Relaxed point defects in Al2TiO5 (Cmcm)

Each is one defect in a periodic cell, named by the atoms that it adds and removes. Nearby atoms may have rearranged, and its site needn't be the most stable one. Unless it was free, the lattice is the bulk crystal's, which may come from another functional.

One interstitial P atom (Al24O60PTi12, charge +2, atomic moments summing to 0.9 μB), loosely relaxed in r2SCAN:
97
Lattice="3.5921 -9.347 0 8.9803 4.6735 0 3.5921 0 9.6707" pbc="T T T"
Al 3.432 -7.985 0.488
Al 8.927 -3.382 0.528
Al 3.729 1.371 0.493
Al 5.365 -3.363 0.558
O 3.535 -2.869 0.595
O 7.163 -2.926 0.637
O 10.691 -2.935 0.609
Al 7.232 1.323 0.563
O 5.447 1.775 0.615
O 9.05 1.815 0.592
Al 1.799 -3.498 0.7
O 5.379 -8.15 0.767
O 5.35 -5.203 1.049
O 8.961 -5.098 1.113
O 10.763 -0.524 1.128
P 1.786 -0.394 1.135
O 3.618 -0.354 1.065
O 7.223 -0.416 1.132
O 8.952 4.313 1.063
O 7.17 -7.136 2.32
O 12.571 -2.498 2.336
Ti 5.379 -6.378 2.445
Ti 9.007 -6.4 2.407
O 5.376 -2.56 2.39
O 8.954 -2.513 2.439
Ti 7.158 -1.748 2.402
O 7.202 2.166 2.403
Ti 3.505 -1.856 2.513
Ti 10.75 -1.799 2.458
O 10.773 1.815 2.511
Ti 9.069 2.821 2.534
O 5.381 -5.102 3.692
O 8.964 -5.094 3.699
O 12.611 -5.119 3.718
O 10.766 -0.509 3.745
O 3.57 -0.435 3.698
O 7.152 -0.42 3.683
O 5.388 -7.613 4.161
Al 5.392 -3.36 4.248
O 3.597 -2.973 4.244
O 10.771 -2.976 4.211
O 7.167 -2.925 4.195
O 5.367 1.755 4.156
Al 7.188 -8.061 4.268
Al 8.956 -3.377 4.28
Al 12.573 -3.41 4.314
Al 10.774 1.214 4.332
Al 7.156 1.311 4.265
O 8.972 1.708 4.263
Al 8.966 -5.975 5.35
Al 7.149 -1.295 5.317
Al 5.383 -6.042 5.357
Al 10.776 -1.361 5.406
Al 3.595 -1.315 5.36
Al 8.988 3.34 5.401
O 7.171 -6.444 5.451
O 10.761 -6.425 5.463
O 5.379 -1.786 5.471
O 12.584 -1.788 5.466
O 8.937 -1.75 5.492
O 10.8 2.88 5.529
O 5.402 -4.31 5.932
O 3.614 0.406 5.948
O 7.113 0.411 5.943
O 12.606 -4.279 5.977
O 8.929 -4.248 5.973
O 10.787 0.376 5.998
Ti 7.169 -7.624 7.206
O 8.961 -6.822 7.245
Ti 5.391 -3.05 7.167
Ti 12.563 -2.954 7.249
Ti 8.961 -2.888 7.209
O 10.769 -2.21 7.2
Ti 7.173 1.721 7.201
O 5.399 -6.831 7.273
Ti 10.772 1.719 7.264
O 8.952 2.481 7.265
O 3.67 -2.198 7.367
O 7.098 -2.168 7.37
O 7.059 -8.908 8.497
O 12.495 -4.266 8.529
O 8.942 -4.167 8.532
O 7.306 0.446 8.501
O 5.408 -4.176 8.603
O 10.81 0.432 8.557
Al 8.961 -5.855 8.938
O 9.026 -1.731 9.007
O 12.553 -1.747 8.987
O 10.743 2.932 8.997
O 7.237 -6.466 9.081
O 10.682 -6.464 9.082
Al 12.551 -5.981 9.117
Al 7.299 -1.284 9.068
Al 10.792 -1.292 9.139
Al 14.341 -1.315 9.113
Al 12.464 3.38 9.059
O 5.39 -1.212 9.37

One interstitial P atom (Al24O60PTi12, charge +4, atomic moments summing to 0.9 μB), loosely relaxed in r2SCAN:
97
Lattice="3.5921 -9.347 0 8.9803 4.6735 0 3.5921 0 9.6707" pbc="T T T"
Al 1.757 -3.363 0.505
Al 8.985 -3.361 0.531
Al 3.538 1.26 0.499
Al 7.187 1.293 0.507
Al 3.539 -8.063 0.566
Al 5.306 -3.356 0.594
O 3.547 -2.942 0.63
O 8.955 1.746 0.604
O 10.754 -2.931 0.654
O 5.339 1.718 0.707
O 7.134 -3.294 0.982
O 5.353 -7.69 1.056
O 7.151 -0.491 1.052
O 3.587 -0.428 1.122
O 10.707 -0.404 1.093
O 8.905 4.241 1.137
O 8.871 -5.113 1.173
O 5.418 -5.307 1.267
O 3.644 -6.909 2.415
O 7.036 -6.804 2.411
P 5.272 -6.615 2.418
Ti 9.028 -6.633 2.414
Ti 7.235 -4.744 2.424
O 5.309 -2.476 2.42
O 8.968 -2.424 2.419
Ti 3.524 -1.723 2.42
Ti 7.147 -1.67 2.416
Ti 10.733 -1.639 2.414
O 7.209 2.078 2.413
O 10.734 2.183 2.42
Ti 8.967 2.933 2.418
O 5.426 -5.315 3.568
O 8.868 -5.112 3.676
O 12.483 -5.097 3.698
O 3.586 -0.431 3.717
O 10.72 -0.399 3.723
O 5.353 -7.699 3.77
O 7.157 -0.494 3.783
O 7.138 -3.29 3.863
O 5.33 1.706 4.115
O 3.544 -2.939 4.205
O 10.764 -2.917 4.186
O 8.944 1.753 4.223
Al 7.126 -8.094 4.343
Al 5.306 -3.353 4.251
Al 8.997 -3.359 4.31
Al 12.524 -3.384 4.283
Al 7.18 1.29 4.309
Al 10.729 1.318 4.313
O 7.089 -6.516 5.421
Al 8.905 -5.998 5.387
Al 5.366 -5.934 5.421
O 5.441 -1.81 5.426
O 8.877 -1.823 5.43
O 12.622 -1.803 5.419
Al 3.578 -1.353 5.38
Al 10.756 -1.321 5.367
Al 8.919 3.351 5.354
O 10.694 -6.429 5.453
Al 7.158 -1.222 5.539
O 10.732 2.922 5.48
O 5.385 -4.243 5.865
O 8.917 -4.283 5.979
O 12.595 -4.266 5.951
O 3.528 0.381 5.98
O 10.729 0.406 5.979
O 7.132 0.47 5.988
O 8.909 -6.824 7.245
Ti 12.547 -2.985 7.245
O 3.58 -2.2 7.213
O 10.743 -2.166 7.181
Ti 10.728 1.787 7.203
Ti 7.149 -7.667 7.286
Ti 5.359 -2.964 7.255
Ti 8.955 -2.977 7.264
O 7.187 -2.171 7.29
O 14.338 -2.198 7.319
Ti 7.125 1.769 7.265
O 8.898 2.521 7.274
O 5.363 -4.306 8.484
O 7.114 0.404 8.535
O 10.725 0.484 8.512
O 7.233 -8.947 8.569
O 12.491 -4.273 8.556
O 8.961 -4.249 8.632
O 5.361 -1.784 9.003
Al 10.745 -1.201 8.957
O 10.718 2.929 9.033
O 7.209 -6.483 9.112
O 10.678 -6.494 9.098
Al 12.516 -5.994 9.113
Al 8.934 -5.944 9.101
O 9.036 -1.814 9.079
O 12.456 -1.82 9.075
Al 7.166 -1.337 9.129
Al 14.336 -1.347 9.136
Al 12.538 3.338 9.141

One interstitial P atom (Al24O60PTi12, charge +5), relaxed in HSE06:
97
Lattice="3.5921 -9.347 0 8.9803 4.6735 0 3.5921 0 9.6707" pbc="T T T"
Al 1.751 -3.363 0.498
Al 3.542 1.257 0.498
Al 7.194 1.29 0.48
Al 3.549 -8.06 0.571
Al 8.996 -3.359 0.554
Al 5.282 -3.331 0.562
O 3.538 -2.934 0.627
O 8.952 1.754 0.615
O 10.761 -2.931 0.677
O 5.339 1.722 0.733
O 7.113 -3.329 1.032
O 7.148 -0.493 1.046
O 5.37 -7.684 1.081
O 3.587 -0.43 1.116
O 10.707 -0.404 1.094
O 8.919 4.245 1.144
O 8.778 -5.129 1.23
O 5.476 -5.297 1.278
O 3.666 -6.863 2.412
O 7.057 -6.748 2.412
Ti 9.084 -6.652 2.416
P 5.296 -6.63 2.418
Ti 7.15 -4.685 2.42
O 5.304 -2.451 2.418
O 8.961 -2.398 2.419
Ti 3.525 -1.699 2.421
Ti 7.145 -1.631 2.413
Ti 10.744 -1.621 2.413
O 7.213 2.109 2.415
O 10.74 2.213 2.419
Ti 8.995 2.956 2.421
O 5.483 -5.308 3.55
O 8.778 -5.133 3.624
O 12.501 -5.095 3.702
O 3.584 -0.43 3.721
O 10.727 -0.402 3.723
O 5.368 -7.691 3.751
O 7.119 -3.326 3.805
O 7.153 -0.496 3.786
O 5.33 1.707 4.088
O 3.536 -2.928 4.203
O 10.775 -2.92 4.167
O 8.942 1.758 4.212
Al 7.129 -8.097 4.348
Al 9.011 -3.36 4.284
Al 12.535 -3.385 4.293
Al 5.282 -3.328 4.275
Al 7.188 1.285 4.33
Al 10.725 1.316 4.318
O 7.088 -6.528 5.433
O 10.681 -6.438 5.439
Al 8.892 -6.002 5.393
Al 5.375 -5.931 5.438
O 5.446 -1.818 5.434
O 8.868 -1.844 5.415
O 12.639 -1.817 5.421
Al 3.569 -1.349 5.385
Al 10.764 -1.323 5.364
Al 8.914 3.351 5.354
O 10.726 2.916 5.491
Al 7.158 -1.221 5.558
O 8.922 -4.282 5.941
O 5.384 -4.24 5.864
O 12.587 -4.271 5.97
O 3.536 0.383 5.985
O 10.725 0.404 5.979
O 7.135 0.468 5.996
O 8.909 -6.835 7.243
Ti 8.956 -2.993 7.241
O 3.574 -2.22 7.212
O 10.747 -2.191 7.166
Ti 10.724 1.776 7.192
Ti 7.152 -7.685 7.295
Ti 5.35 -2.974 7.267
Ti 12.555 -3.008 7.257
O 7.193 -2.195 7.291
O 14.341 -2.222 7.339
Ti 7.122 1.758 7.269
O 8.89 2.507 7.274
O 5.359 -4.31 8.478
O 7.117 0.408 8.533
O 10.726 0.483 8.5
O 7.23 -8.946 8.574
O 12.496 -4.274 8.592
O 8.963 -4.246 8.617
Al 10.747 -1.2 8.933
O 5.355 -1.79 8.989
O 10.706 2.919 9.043
O 7.222 -6.486 9.124
O 10.676 -6.506 9.09
Al 12.504 -5.998 9.104
Al 8.942 -5.938 9.085
O 9.043 -1.824 9.063
O 12.444 -1.84 9.086
Al 7.158 -1.333 9.123
Al 14.34 -1.349 9.142
Al 12.534 3.34 9.146

One interstitial P atom (Al24O60PTi12, charge +4, atomic moments summing to 0.9 μB), loosely relaxed in HSE06:
97
Lattice="3.5921 -9.347 0 8.9803 4.6735 0 3.5921 0 9.6707" pbc="T T T"
Al 1.756 -3.363 0.499
Al 8.984 -3.36 0.536
Al 3.537 1.262 0.506
Al 7.186 1.285 0.502
Al 3.543 -8.063 0.567
Al 5.306 -3.343 0.587
O 3.545 -2.933 0.634
O 8.952 1.75 0.616
O 10.757 -2.925 0.662
O 5.337 1.724 0.729
O 7.131 -3.276 0.98
O 5.356 -7.687 1.071
O 7.152 -0.492 1.057
O 3.582 -0.429 1.119
O 10.712 -0.402 1.093
O 8.911 4.24 1.14
O 8.872 -5.119 1.182
O 5.415 -5.311 1.269
O 3.644 -6.889 2.416
O 7.048 -6.786 2.411
P 5.276 -6.61 2.418
Ti 9.05 -6.609 2.414
Ti 7.196 -4.725 2.423
O 5.306 -2.452 2.418
O 8.969 -2.392 2.419
Ti 3.528 -1.705 2.42
Ti 7.152 -1.662 2.416
Ti 10.733 -1.625 2.414
O 7.201 2.106 2.413
O 10.737 2.212 2.421
Ti 8.979 2.948 2.418
O 5.425 -5.319 3.565
O 8.866 -5.118 3.667
O 12.49 -5.1 3.696
O 3.583 -0.431 3.718
O 10.727 -0.4 3.723
O 5.356 -7.695 3.756
O 7.154 -0.493 3.778
O 7.135 -3.268 3.865
O 5.331 1.713 4.093
O 3.544 -2.929 4.201
O 10.767 -2.913 4.18
O 8.942 1.755 4.212
Al 7.127 -8.091 4.337
Al 8.995 -3.358 4.304
Al 12.527 -3.385 4.283
Al 5.306 -3.341 4.256
Al 7.18 1.283 4.314
Al 10.73 1.317 4.318
O 7.088 -6.519 5.422
Al 8.907 -5.996 5.383
Al 5.365 -5.932 5.409
O 5.435 -1.811 5.442
O 8.879 -1.829 5.435
O 12.628 -1.816 5.428
Al 3.573 -1.351 5.382
Al 10.759 -1.325 5.368
Al 8.917 3.349 5.352
O 10.693 -6.442 5.455
Al 7.156 -1.23 5.532
O 10.728 2.912 5.489
O 5.379 -4.244 5.865
O 8.921 -4.282 5.975
O 12.592 -4.27 5.954
O 3.532 0.386 5.978
O 10.73 0.403 5.982
O 7.132 0.462 5.992
O 8.91 -6.842 7.239
Ti 12.554 -3.001 7.247
O 3.575 -2.224 7.212
O 10.747 -2.194 7.178
Ti 10.725 1.769 7.204
Ti 7.152 -7.679 7.287
Ti 5.353 -2.976 7.256
Ti 8.955 -2.988 7.258
O 7.184 -2.197 7.289
O 14.344 -2.222 7.326
Ti 7.122 1.755 7.267
O 8.895 2.498 7.279
O 5.364 -4.307 8.479
O 7.111 0.409 8.539
O 10.725 0.474 8.51
O 7.228 -8.948 8.568
O 12.496 -4.274 8.56
O 8.959 -4.246 8.628
O 5.355 -1.791 8.995
Al 10.745 -1.211 8.965
O 10.716 2.913 9.03
O 7.214 -6.49 9.107
O 10.675 -6.5 9.095
Al 12.517 -5.993 9.116
Al 8.933 -5.938 9.109
O 9.031 -1.814 9.061
O 12.458 -1.828 9.07
Al 7.16 -1.335 9.126
Al 14.339 -1.349 9.137
Al 12.535 3.337 9.145

One interstitial P atom (Al24O60PTi12, charge +3), loosely relaxed in HSE06:
97
Lattice="3.5921 -9.347 0 8.9803 4.6735 0 3.5921 0 9.6707" pbc="T T T"
Al 3.421 -7.977 0.485
Al 8.921 -3.381 0.522
Al 3.743 1.377 0.501
Al 5.366 -3.364 0.553
O 10.684 -2.933 0.618
O 3.517 -2.838 0.634
Al 7.239 1.327 0.562
O 5.459 1.779 0.64
O 9.072 1.845 0.631
Al 1.8 -3.513 0.699
O 7.156 -2.919 0.667
O 5.381 -8.173 0.77
O 5.344 -5.198 1.054
O 8.96 -5.096 1.115
O 10.763 -0.525 1.133
P 1.78 -0.394 1.099
O 3.591 -0.368 1.076
O 7.236 -0.407 1.138
O 8.978 4.305 1.066
O 7.166 -7.109 2.313
O 12.571 -2.484 2.328
Ti 5.372 -6.356 2.448
Ti 8.999 -6.373 2.406
O 5.333 -2.495 2.39
O 8.952 -2.481 2.444
Ti 7.172 -1.721 2.404
O 7.241 2.227 2.403
Ti 3.498 -1.852 2.511
Ti 10.75 -1.794 2.464
Ti 9.073 2.828 2.533
O 10.779 1.831 2.556
O 5.375 -5.095 3.692
O 8.964 -5.095 3.697
O 12.634 -5.143 3.694
O 3.549 -0.463 3.674
O 10.772 -0.515 3.749
O 7.157 -0.41 3.682
O 5.389 -7.613 4.146
O 5.368 1.753 4.13
O 3.599 -2.95 4.204
O 10.775 -2.981 4.196
O 7.162 -2.914 4.172
O 8.976 1.727 4.224
Al 7.185 -8.059 4.262
Al 5.398 -3.359 4.258
Al 8.954 -3.375 4.28
Al 12.577 -3.412 4.312
Al 7.151 1.313 4.278
Al 10.776 1.196 4.354
Al 7.149 -1.29 5.314
Al 5.381 -6.046 5.358
Al 8.966 -5.977 5.352
Al 10.776 -1.373 5.409
Al 3.593 -1.314 5.378
Al 8.99 3.337 5.419
O 7.171 -6.454 5.451
O 10.765 -6.436 5.461
O 5.376 -1.791 5.471
O 8.932 -1.762 5.495
O 12.584 -1.804 5.469
O 10.803 2.861 5.529
O 5.391 -4.309 5.935
O 3.609 0.408 5.934
O 8.929 -4.251 5.971
O 12.607 -4.285 5.962
O 7.123 0.413 5.95
O 10.786 0.367 6.009
Ti 7.165 -7.631 7.204
O 8.962 -6.843 7.244
Ti 5.395 -3.064 7.168
Ti 12.562 -2.971 7.246
Ti 8.964 -2.91 7.203
O 10.766 -2.241 7.197
Ti 7.174 1.709 7.209
O 5.396 -6.85 7.275
Ti 10.769 1.696 7.271
O 8.958 2.458 7.263
O 3.668 -2.222 7.364
O 7.101 -2.189 7.373
O 7.048 -8.903 8.497
O 12.494 -4.268 8.523
O 8.933 -4.172 8.535
O 7.323 0.452 8.513
O 5.402 -4.17 8.61
O 10.817 0.431 8.564
Al 8.959 -5.862 8.941
O 12.545 -1.761 8.98
O 9.023 -1.744 9.015
Al 7.305 -1.28 9.044
O 10.75 2.918 9.002
Al 12.463 3.387 9.031
O 7.232 -6.47 9.076
O 10.686 -6.47 9.084
Al 12.556 -5.978 9.118
Al 10.79 -1.294 9.146
Al 14.331 -1.317 9.113
O 5.39 -1.182 9.348

One interstitial P atom (Al24O60PTi12, charge +2, atomic moments summing to 0.9 μB), loosely relaxed in HSE06:
97
Lattice="3.5921 -9.347 0 8.9803 4.6735 0 3.5921 0 9.6707" pbc="T T T"
Al 3.408 -7.974 0.478
Al 8.927 -3.388 0.511
Al 3.72 1.376 0.5
Al 5.376 -3.371 0.565
O 3.543 -2.868 0.596
O 7.177 -2.918 0.632
O 10.676 -2.92 0.606
Al 7.238 1.323 0.571
O 5.446 1.765 0.639
O 9.058 1.843 0.611
Al 1.808 -3.496 0.711
O 5.335 -8.154 0.762
O 5.347 -5.211 1.05
O 8.897 4.315 1.046
O 8.962 -5.102 1.109
O 10.755 -0.523 1.131
P 1.747 -0.386 1.117
O 7.229 -0.418 1.137
O 3.503 -0.346 1.086
O 7.163 -7.101 2.304
O 12.559 -2.473 2.334
Ti 5.373 -6.365 2.449
Ti 9.008 -6.382 2.405
O 5.431 -2.598 2.393
O 8.956 -2.501 2.447
Ti 7.174 -1.748 2.403
O 7.238 2.224 2.395
Ti 3.558 -1.863 2.52
Ti 10.744 -1.789 2.461
O 10.747 1.818 2.52
Ti 9.12 2.868 2.507
O 5.385 -5.107 3.694
O 8.968 -5.092 3.694
O 12.634 -5.124 3.702
O 10.766 -0.516 3.748
O 3.596 -0.418 3.71
O 7.164 -0.415 3.673
O 5.377 1.768 4.133
O 5.389 -7.608 4.157
Al 5.401 -3.362 4.249
O 10.774 -2.976 4.207
O 7.178 -2.915 4.201
O 8.984 1.75 4.229
Al 7.195 -8.068 4.277
Al 8.96 -3.377 4.29
Al 12.576 -3.406 4.319
O 3.605 -2.981 4.259
Al 10.789 1.21 4.331
Al 7.168 1.322 4.251
Al 8.972 -5.976 5.347
Al 3.601 -1.307 5.332
Al 7.151 -1.288 5.304
Al 5.387 -6.046 5.359
Al 10.772 -1.365 5.412
Al 8.993 3.336 5.407
O 7.178 -6.453 5.451
O 10.765 -6.427 5.468
O 5.386 -1.789 5.483
O 8.933 -1.753 5.508
O 12.583 -1.794 5.472
O 10.807 2.882 5.545
O 5.412 -4.315 5.941
O 7.128 0.418 5.935
O 12.603 -4.281 5.968
O 8.93 -4.25 5.977
O 3.619 0.408 5.964
O 10.773 0.375 6.002
Ti 7.167 -7.632 7.208
O 8.965 -6.848 7.25
Ti 5.39 -3.062 7.167
Ti 12.56 -2.965 7.245
Ti 8.958 -2.902 7.214
O 10.765 -2.24 7.192
Ti 7.176 1.7 7.205
O 5.394 -6.851 7.269
Ti 10.774 1.703 7.263
O 8.95 2.453 7.263
O 3.667 -2.236 7.386
O 7.097 -2.199 7.393
O 7.036 -8.902 8.493
O 12.496 -4.271 8.518
O 8.962 -4.174 8.533
O 7.31 0.438 8.51
O 5.4 -4.17 8.609
O 10.815 0.433 8.563
Al 8.957 -5.865 8.938
O 9.022 -1.73 9.016
O 12.547 -1.749 8.961
O 10.731 2.918 8.99
Al 12.446 3.381 9.039
O 7.225 -6.461 9.071
O 10.682 -6.475 9.083
Al 12.549 -5.988 9.114
Al 7.287 -1.3 9.074
Al 10.789 -1.289 9.149
Al 14.327 -1.305 9.107
O 5.364 -1.188 9.366

One interstitial P atom (Al24O60PTi12, charge +1), loosely relaxed in HSE06:
97
Lattice="3.5921 -9.347 0 8.9803 4.6735 0 3.5921 0 9.6707" pbc="T T T"
Al 1.763 -3.25 0.419
Al 3.658 -8.096 0.503
Al 5.391 -3.36 0.519
Al 3.615 1.317 0.526
Al 7.182 1.31 0.548
O 5.418 -7.588 0.601
Al 8.952 -3.352 0.558
O 3.582 -2.877 0.556
O 7.172 -2.905 0.627
O 5.396 1.768 0.648
O 8.971 1.76 0.612
O 10.808 -2.92 0.664
O 5.397 -5.106 1.111
O 8.989 -5.082 1.13
O 3.604 -0.414 1.12
O 7.18 -0.415 1.133
O 8.974 4.215 1.094
O 10.822 -0.291 1.196
O 7.177 -7.136 2.412
Ti 5.377 -6.445 2.406
Ti 8.976 -6.384 2.416
P 2.985 -4.772 2.407
O 12.702 -2.828 2.417
O 5.375 -2.474 2.415
O 8.948 -2.497 2.417
Ti 10.906 -2.088 2.416
Ti 3.595 -1.696 2.411
Ti 7.186 -1.714 2.421
O 7.182 2.211 2.409
O 10.767 2.278 2.409
Ti 8.968 2.961 2.414
O 10.831 -0.297 3.625
O 5.399 -5.104 3.703
O 8.988 -5.08 3.697
O 12.565 -5.131 3.733
O 3.602 -0.413 3.704
O 7.18 -0.415 3.703
O 5.421 -7.587 4.225
O 7.171 -2.905 4.206
O 10.81 -2.923 4.167
O 5.391 1.769 4.178
O 8.968 1.752 4.204
Al 7.206 -8.031 4.292
Al 5.388 -3.359 4.292
Al 8.951 -3.353 4.285
Al 12.641 -3.423 4.321
O 3.579 -2.881 4.263
Al 7.179 1.31 4.296
Al 10.74 1.419 4.398
Al 5.409 -5.981 5.367
Al 8.985 -5.966 5.365
O 9.015 -1.745 5.439
Al 3.596 -1.298 5.387
Al 7.196 -1.305 5.37
Al 10.801 -1.312 5.444
Al 8.951 3.354 5.408
O 7.202 -6.412 5.502
O 10.761 -6.428 5.491
O 12.582 -1.755 5.457
O 5.393 -1.742 5.503
O 10.759 2.95 5.511
O 5.385 -4.256 5.96
O 12.577 -4.257 5.986
O 8.995 -4.238 5.953
O 3.604 0.43 5.963
O 7.184 0.418 5.965
O 10.76 0.418 5.957
Ti 7.198 -7.614 7.234
Ti 5.394 -2.935 7.206
O 3.584 -2.21 7.249
O 7.201 -2.209 7.226
O 10.799 -2.198 7.245
Ti 7.183 1.719 7.248
O 8.978 2.461 7.24
O 5.388 -6.866 7.261
O 8.98 -6.882 7.269
Ti 8.988 -2.955 7.251
Ti 12.582 -2.958 7.263
Ti 10.767 1.722 7.277
O 7.181 -8.927 8.516
O 8.983 -4.253 8.524
O 5.373 -4.244 8.53
O 7.206 0.425 8.533
O 10.785 0.418 8.538
O 12.582 -4.235 8.551
O 7.184 -6.426 9.039
O 10.794 -6.417 9.004
O 5.382 -1.722 8.968
O 9 -1.746 8.993
O 10.761 2.919 8.999
Al 9.001 -5.984 9.113
Al 12.569 -5.971 9.136
O 12.602 -1.744 9.064
Al 7.208 -1.297 9.103
Al 10.786 -1.304 9.144
Al 14.389 -1.298 9.054
Al 12.549 3.361 9.086

One interstitial P atom (Al24O60PTi12, charge -1), loosely relaxed in HSE06:
97
Lattice="3.5921 -9.347 0 8.9803 4.6735 0 3.5921 0 9.6707" pbc="T T T"
Al 3.569 -7.938 0.441
O 5.419 -7.55 0.485
Al 1.793 -3.398 0.533
Al 8.965 -3.36 0.54
Al 3.666 1.286 0.485
Al 5.385 -3.391 0.58
O 3.582 -2.907 0.612
O 7.178 -2.911 0.625
O 10.757 -2.932 0.602
Al 7.206 1.345 0.577
O 5.419 1.819 0.584
O 9.002 1.829 0.652
O 4.004 -0.418 1.014
O 5.393 -5.139 1.125
O 8.975 -5.077 1.132
O 10.741 -0.455 1.099
O 7.199 -0.408 1.124
O 9.22 4.355 1.104
P 1.599 -0.112 2.173
O 12.532 -2.449 2.339
Ti 3.429 -1.674 2.338
O 7.2 -7.175 2.399
Ti 5.38 -6.497 2.393
Ti 8.994 -6.391 2.409
O 5.417 -2.514 2.397
O 8.97 -2.478 2.401
Ti 7.149 -1.735 2.402
Ti 10.757 -1.729 2.41
O 7.134 2.188 2.408
O 10.793 1.859 2.454
Ti 9.115 2.849 2.567
O 5.375 -5.147 3.673
O 8.971 -5.098 3.707
O 10.78 -0.469 3.723
O 3.575 -0.398 3.702
O 7.164 -0.431 3.693
O 12.238 -5.144 3.844
Al 5.38 -3.387 4.214
O 3.605 -2.904 4.193
O 7.181 -2.93 4.185
O 10.761 -2.919 4.2
O 8.976 1.711 4.227
O 5.374 1.761 4.209
Al 7.177 -8.031 4.302
O 5.355 -7.586 4.275
Al 8.971 -3.376 4.295
Al 7.158 1.292 4.284
Al 10.813 1.252 4.3
Al 12.526 -3.427 4.354
Al 5.363 -5.988 5.349
Al 3.595 -1.322 5.336
Al 8.97 -5.992 5.366
Al 7.175 -1.318 5.358
Al 10.764 -1.34 5.386
Al 8.947 3.34 5.436
O 10.747 -6.47 5.537
O 7.173 -6.427 5.48
O 8.967 -1.765 5.477
O 12.553 -1.769 5.497
O 5.39 -1.75 5.485
O 10.771 2.909 5.456
O 5.378 -4.256 5.93
O 7.177 0.405 5.95
O 8.98 -4.274 5.965
O 12.603 -4.275 6.028
O 3.591 0.409 5.964
O 10.792 0.4 5.977
Ti 7.17 -7.62 7.221
Ti 5.397 -2.956 7.214
Ti 8.985 -2.964 7.249
O 3.6 -2.213 7.244
O 7.189 -2.239 7.232
O 10.775 -2.223 7.213
Ti 7.173 1.726 7.236
Ti 10.791 1.717 7.25
O 9.003 2.447 7.233
O 5.378 -6.866 7.255
O 8.956 -6.889 7.256
Ti 12.567 -2.94 7.261
O 7.146 -8.918 8.518
O 8.981 -4.255 8.549
O 5.362 -4.248 8.523
O 12.569 -4.239 8.55
O 7.163 0.408 8.488
O 10.791 0.444 8.553
O 9.012 -1.78 8.94
O 7.163 -6.399 8.994
O 10.812 -6.409 8.953
O 5.42 -1.737 8.991
O 12.55 -1.745 9.004
O 10.814 2.963 9.015
Al 9.005 -5.979 9.099
Al 12.599 -5.963 9.127
Al 7.241 -1.312 9.101
Al 10.768 -1.291 9.141
Al 14.341 -1.307 9.096
Al 12.616 3.365 9.085

One interstitial P atom (Al24O60PTi12, atomic moments summing to 0.9 μB), loosely relaxed in HSE06:
97
Lattice="3.5921 -9.347 0 8.9803 4.6735 0 3.5921 0 9.6707" pbc="T T T"
Al 1.775 -3.258 0.428
Al 3.621 -8.096 0.522
Al 5.407 -3.35 0.489
O 3.603 -2.859 0.512
O 5.388 -7.57 0.603
Al 8.969 -3.35 0.554
O 7.18 -2.899 0.601
O 10.796 -2.907 0.6
Al 3.582 1.314 0.571
Al 7.17 1.306 0.56
O 8.969 1.738 0.613
O 5.378 1.758 0.652
O 5.426 -5.079 1.079
O 8.983 -5.087 1.126
O 3.595 -0.433 1.129
O 7.186 -0.422 1.135
O 8.947 4.199 1.087
O 10.996 -0.255 1.212
O 7.153 -7.114 2.411
Ti 5.21 -6.392 2.406
Ti 8.937 -6.395 2.415
P 3.205 -4.67 2.411
O 12.658 -2.886 2.411
O 8.916 -2.554 2.418
O 5.4 -2.486 2.419
Ti 10.861 -1.997 2.414
Ti 3.592 -1.762 2.411
Ti 7.187 -1.731 2.421
O 7.17 2.195 2.409
O 10.746 2.29 2.409
Ti 8.952 2.955 2.413
O 11 -0.257 3.615
O 5.433 -5.077 3.735
O 8.982 -5.085 3.698
O 12.54 -5.147 3.736
O 3.593 -0.433 3.695
O 7.182 -0.421 3.703
O 5.393 -7.571 4.22
O 7.176 -2.894 4.234
O 10.799 -2.909 4.227
O 8.969 1.73 4.206
O 5.377 1.759 4.173
Al 7.177 -8.035 4.251
Al 12.606 -3.422 4.295
Al 5.403 -3.349 4.32
Al 8.968 -3.349 4.278
O 3.598 -2.862 4.311
Al 7.169 1.304 4.289
Al 10.753 1.41 4.397
Al 5.412 -5.984 5.367
Al 8.977 -5.971 5.356
O 9.012 -1.725 5.448
Al 3.598 -1.289 5.383
Al 7.199 -1.302 5.374
Al 10.816 -1.334 5.432
Al 8.948 3.344 5.404
O 7.199 -6.417 5.504
O 10.756 -6.432 5.487
O 5.399 -1.729 5.531
O 12.594 -1.747 5.485
O 10.754 2.942 5.511
O 8.986 -4.24 5.949
O 3.588 0.435 5.947
O 5.398 -4.254 5.986
O 12.578 -4.263 5.978
O 7.177 0.421 5.967
O 10.75 0.407 5.96
Ti 7.202 -7.622 7.235
Ti 5.392 -2.935 7.227
Ti 8.991 -2.946 7.237
O 7.2 -2.211 7.237
O 10.805 -2.213 7.235
O 8.972 2.452 7.232
O 5.396 -6.884 7.261
O 8.984 -6.886 7.262
Ti 12.589 -2.963 7.255
O 3.575 -2.218 7.257
Ti 7.177 1.717 7.257
Ti 10.76 1.713 7.274
O 7.184 -8.936 8.515
O 5.363 -4.256 8.541
O 8.994 -4.249 8.5
O 12.575 -4.243 8.544
O 7.186 0.433 8.549
O 10.776 0.419 8.542
O 7.195 -6.417 9.004
O 10.791 -6.419 8.999
O 5.374 -1.727 8.976
O 9.008 -1.729 8.973
O 10.751 2.912 9.001
Al 9 -5.986 9.112
Al 12.561 -5.976 9.145
O 12.598 -1.729 9.05
Al 7.209 -1.289 9.11
Al 10.794 -1.305 9.142
Al 14.399 -1.325 9.064
Al 12.542 3.349 9.089
